Relaxed structures from a DFT study of amorphous Ta4N5

They can include metastable forms and reference structures, such as a clean host or a free molecule. Learned potentials proposed many of the starting structures, and made any amorphous part.

A host's cell (65 N and 52 Ta atoms), relaxed in r2SCAN with forces of up to 0.24 eV/Å left:
117
Lattice="11.1636 0.2478 0.2012 0.2435 11.2191 0.0495 0.196 0.0477 11.1104" pbc="T T T"
N 1.54 8.747 0.128
Ta 1.374 3.417 0.219
N 5.856 4.238 0.228
Ta 11.292 10.575 0.255
N 0.326 1.344 0.389
N 7.829 9.686 0.553
N 3.085 4.628 0.688
N 5.254 6.86 0.655
Ta 3.566 8.379 0.732
N 5.846 1.351 0.846
Ta 4.459 2.853 0.955
N 0.313 5.15 1.029
Ta 7.099 5.687 1.038
N 10.268 8.873 1.084
N 3.663 10.727 1.419
N 8.886 4.77 1.614
Ta 6.405 8.364 1.568
Ta 1.949 0.946 1.698
N 2.312 6.998 1.693
N 0.825 10.577 2.036
N 8.056 0.752 2.108
Ta 0.881 8.405 2.14
N 1.523 3.012 2.211
Ta 10.177 1.033 2.332
Ta 10.023 6.671 2.341
Ta 8.952 9.825 2.316
Ta 1.926 5.213 2.499
N 4.536 8.433 2.613
N 4.178 2.453 2.779
N 6.691 6.47 2.842
Ta 6.342 1.509 2.884
N 7.162 9.267 3.296
Ta 3.825 10.196 3.327
N 6.706 3.492 3.372
Ta 8.607 4.12 3.49
N 9.919 8.323 3.484
N 9.879 2.64 3.636
N 5.098 0.17 3.684
N 3.626 5.615 3.728
Ta 0.739 2.598 3.954
N 10.068 10.977 3.974
N 2.15 8.908 4.062
Ta 1.171 10.826 4.108
N 0.92 4.723 4.214
Ta 7.843 7.472 4.158
Ta 5.751 5.135 4.286
N 9.324 5.854 4.296
Ta 3.612 7.617 4.285
Ta 3.956 1.707 4.675
N 7.313 0.922 4.762
Ta 6.584 10.241 5.047
N 4.913 9.055 5.222
Ta 10.181 9.357 5.198
Ta 9.181 1.343 5.326
N 2.246 2.725 5.334
N 3.058 11.238 5.255
Ta 2.758 4.749 5.465
N 0.273 7.514 5.511
N 11.277 1.282 5.619
Ta 6.467 2.769 5.57
N 4.642 3.86 5.618
N 6.462 6.598 5.583
N 8.227 9.035 5.654
N 8.576 3.29 5.795
Ta 10.928 5.979 5.785
Ta 8.059 5.287 6.098
N 3.307 6.834 6.232
Ta 1.785 8.637 6.39
N 4.976 1.381 6.48
Ta 1.704 1.159 6.632
N 1.183 5.088 6.873
Ta 4.996 7.863 6.919
Ta 4.157 10.463 7.038
N 9.43 6.462 7.258
N 10.598 9.612 7.278
N 6.364 10.25 7.257
Ta 8.472 10.044 7.369
N 8.621 0.833 7.456
N 1.881 10.409 7.457
Ta 4.284 3.303 7.614
Ta 6.378 1.063 7.934
Ta 8.731 2.905 7.865
N 7.444 4.655 7.987
N 2.626 2.331 8.1
Ta 2.775 5.962 8.128
N 1.443 7.695 8.143
N 0.336 1.561 8.308
Ta 0.95 3.643 8.323
Ta 10.544 7.81 8.255
Ta 10.972 11.155 8.493
Ta 7.79 6.609 8.576
N 6.116 7.647 8.593
N 4.521 4.934 8.745
N 10.107 4.013 9.041
N 8.688 8.631 8.973
N 5.297 2.272 9.165
N 3.82 10.844 9.166
Ta 2.34 9.27 9.289
Ta 6.673 3.599 9.514
Ta 1.963 1.078 9.663
N 1.564 4.925 9.684
Ta 6.771 9.232 9.726
N 6.828 11.242 9.759
N 3.341 7.266 9.983
N 8.234 2.483 10.116
N 10.82 7.08 10.15
N 9.928 11.309 10.151
Ta 10.287 2.26 10.269
N 8.304 5.988 10.384
Ta 4.521 5.688 10.657
Ta 4.617 0.164 10.79
Ta 10.217 5.195 10.846
Ta 1.544 6.661 10.947
Ta 9.073 7.97 11.012
N 3.213 1.904 11.092
Ta 7.985 0.608 11.224
N 5.482 9.391 11.184

A host's cell (65 N and 52 Ta atoms), relaxed in r2SCAN with forces of up to 0.26 eV/Å left:
117
Lattice="10.8983 -0.045 0.0814 -0.0471 11.2938 0.0448 0.0775 0.0437 11.3737" pbc="T T T"
Ta 1.47 0.045 0.077
N 7.641 1.256 0.191
N 4.362 7.312 0.234
N 10.528 9.803 0.2
N 7.726 9.557 0.301
Ta 6.042 2.763 0.376
Ta 1.005 8.127 0.422
N 10.226 6.769 0.556
N 4.687 4.352 0.75
Ta 8.506 5.632 0.679
Ta 6.151 11.097 0.659
Ta 3.102 2.907 0.814
N 4.607 1.316 0.866
Ta 6.475 8.033 0.995
Ta 9.014 11.255 0.974
N 2.312 9.617 1.074
N 4.896 9.528 1.151
N 9.713 3.896 1.379
N 1.41 4.126 1.51
Ta 9.228 8.407 1.479
N 1.945 1.228 1.773
Ta 0.112 2.365 1.768
Ta 3.603 11.033 2.019
N 1.713 7.187 2.093
Ta 3.674 8.116 2.144
N 7.25 5.155 2.201
N 9.188 1.418 2.452
N 6.469 2.727 2.501
N 8.821 10.154 2.637
Ta 5.326 4.555 2.768
Ta 8.4 3.528 2.928
N 4.041 6.167 2.892
N 5.881 11.139 2.859
Ta 2.253 5.322 3.007
N 3.525 3.454 3.088
N 6.064 7.813 3.078
N 9.426 7.588 3.315
Ta 7.774 6.544 3.624
Ta 0.404 8.121 3.587
Ta 6.982 9.724 3.555
Ta 2.376 1.91 3.732
N 3.114 0.12 3.884
N 0.346 1.936 3.887
Ta 9.713 0.176 4.001
Ta 6.558 1.404 3.983
N 9.105 4.926 4.133
N 0.136 10.02 4.058
N 2.982 8.262 4.158
N 1.024 6.083 4.468
N 5.941 5.288 4.647
N 8.081 2.537 4.783
Ta 4.726 7.036 4.759
N 7.803 11.067 4.879
N 4.988 1.681 5.013
Ta 3.687 9.948 5.03
Ta 4.359 3.719 5.23
N 5.508 9.019 5.199
Ta 10.042 5.824 5.609
N 2.418 2.711 5.692
N 8.106 6.857 5.68
Ta 1.984 7.573 5.845
N 10.678 7.848 5.788
Ta 1.938 4.776 5.852
N 10.242 0.395 6.006
Ta 0.499 2.231 6.026
Ta 0.119 9.89 6.211
N 10.869 4.05 6.302
N 2.131 9.578 6.286
Ta 6.722 5.565 6.544
Ta 7.676 2.752 6.652
N 5.771 3.481 6.872
Ta 4.914 1.264 6.972
N 4.274 10.643 7.05
Ta 8.936 8.055 7.145
Ta 8.462 11.15 7.116
N 6.802 0.901 7.262
Ta 5.42 8.974 7.252
N 8.31 4.548 7.399
N 2.139 6.12 7.352
N 7.336 9.439 7.423
Ta 4.125 6.367 7.713
N 9 1.94 7.928
N 10.042 6.265 7.866
N 0.741 2.278 8.089
N 0.564 10.688 8.147
Ta 2.325 9.596 8.327
N 3.787 2.109 8.377
Ta 10.082 3.928 8.394
N 6.091 5.684 8.511
Ta 0.86 6.715 8.713
N 3.951 8.237 8.74
Ta 5.372 3.601 8.875
N 3.664 4.694 9.086
Ta 8.155 6.15 9.097
Ta 2.295 3.16 9.214
N 0.875 4.682 9.225
Ta 10.375 1.159 9.298
N 8.846 8.084 9.281
N 8.735 10.988 9.254
Ta 7.199 1.186 9.367
Ta 10.317 9.537 9.44
Ta 7.221 9.418 9.638
N 1.124 8.518 9.65
N 2.816 10.77 9.848
N 7.101 3.222 9.949
Ta 5.615 7.164 9.878
N 5.708 10.875 9.872
Ta 4.232 1.021 10.205
N 9.335 4.82 10.219
Ta 4.294 9.412 10.587
N 2.276 1.852 10.678
N 1.833 6.459 10.793
Ta 3.586 5.537 10.882
Ta 8.964 2.909 10.988
N 7.142 6.474 11.008
Ta 0.399 5.082 11.3
N 10.59 1.35 11.396

A host's cell (65 N and 52 Ta atoms), relaxed in r2SCAN with forces of up to 0.17 eV/Å left:
117
Lattice="11.4578 0.0755 -0.0784 0.0746 11.0263 -0.0759 -0.0789 -0.076 11.0974" pbc="T T T"
N 3.649 3.086 0.012
Ta 6.365 7.697 0.093
Ta 10.748 4.78 0.249
Ta 4.421 5.251 0.215
N 0.266 6.601 0.323
Ta 9.727 10.104 0.263
Ta 0.817 8.617 0.419
N 8.09 8.628 0.546
Ta 3.773 8.732 0.705
N 1.483 1.591 0.771
N 3.75 10.721 0.784
N 6.648 0.778 0.87
Ta 5.454 2.562 1.008
N 10.409 0.993 1.126
N 6.334 5.925 1.08
Ta 9.92 7.501 1.198
Ta 8.476 1.912 1.269
N 1.184 4.147 1.274
Ta 8.244 5.036 1.632
N 2.428 7.881 1.815
N 0.951 10.018 1.843
N 9.875 3.787 1.937
N 5.544 8.696 1.906
N 6.952 3.354 2.03
N 3.484 5.383 1.987
Ta 1.436 6.101 1.955
Ta 0.061 2.525 2.095
Ta 2.972 3.457 2.249
N 4.038 1.731 2.309
N 9.636 9.505 2.315
Ta 5.242 11.018 2.327
Ta 2.261 0.446 2.394
Ta 7.624 8.858 2.597
N 8.571 6.994 2.782
Ta 5.65 4.889 2.894
Ta 10.961 10.976 2.947
N 8.893 1.504 3.316
Ta 10.191 5.26 3.496
Ta 1.484 8.812 3.453
N 7.777 4.9 3.718
N 0.715 6.103 3.728
N 6.543 10.206 3.717
Ta 10.266 8.129 3.97
Ta 7.364 2.804 4.057
N 5.407 6.491 4.099
Ta 5.205 8.536 4.128
N 2.79 3.51 4.233
N 11.328 3.559 4.151
N 1.353 10.841 4.175
Ta 4.501 2.062 4.334
Ta 1.367 2.004 4.622
Ta 7.597 6.824 4.745
N 3.226 8.543 4.676
N 8.5 8.8 4.727
N 5.517 3.85 4.809
Ta 9.958 2.027 4.966
Ta 3.279 10.593 5.045
N 9.795 6.406 5.293
N 0.536 8.384 5.314
Ta 7.726 10.576 5.302
Ta 1.09 4.945 5.395
N 6.554 1.557 5.716
N 8.591 3.387 5.709
N 3.086 1.558 5.826
Ta 11.447 10.494 5.753
N 2.969 5.688 5.9
N 6.045 8.081 5.902
N 9.371 0.332 6.015
Ta 5.142 6.174 6.163
Ta 2.35 7.509 6.194
N 0.253 1.481 6.283
Ta 3.308 3.604 6.318
N 7.134 5.651 6.359
Ta 6.548 3.595 6.592
Ta 11.012 7.356 6.8
N 11.346 4.826 6.882
Ta 9.255 4.916 6.9
N 1.932 10.177 6.86
N 4.565 10.573 6.978
N 7.317 10.116 7.131
N 4.838 4.553 7.494
N 10.75 9.424 7.472
Ta 5.975 0.966 7.646
N 4.12 7.515 7.59
Ta 2.983 0.804 7.735
Ta 5.607 9.119 7.743
Ta 0.261 2.893 7.766
Ta 9.253 10.815 7.919
N 9.558 6.715 8.046
N 1.274 7.457 8.014
N 2.396 2.884 8.16
N 8.005 4.152 8.327
N 10.46 1.269 8.477
Ta 1.102 9.521 8.631
N 7.686 1.16 8.902
Ta 4.399 3.269 8.956
Ta 2.969 7.035 9.119
N 4.559 1.187 9.247
Ta 9.085 2.633 9.211
N 1.768 0.33 9.314
N 7.006 6.866 9.421
N 8.675 9.637 9.493
Ta 8.808 7.58 9.566
N 11.128 3.501 9.71
N 2.82 5.143 9.757
N 5.732 9.275 9.794
Ta 7.359 4.917 9.992
N 2.315 8.66 10.145
Ta 7.021 10.755 10.111
N 11.346 10.079 10.19
Ta 11.377 1.114 10.348
Ta 1.678 3.563 10.361
N 5.745 3.866 10.401
Ta 3.012 0.998 10.658
N 4.339 7.076 10.687
N 9.01 5.962 10.931
N 8.41 3.373 10.99
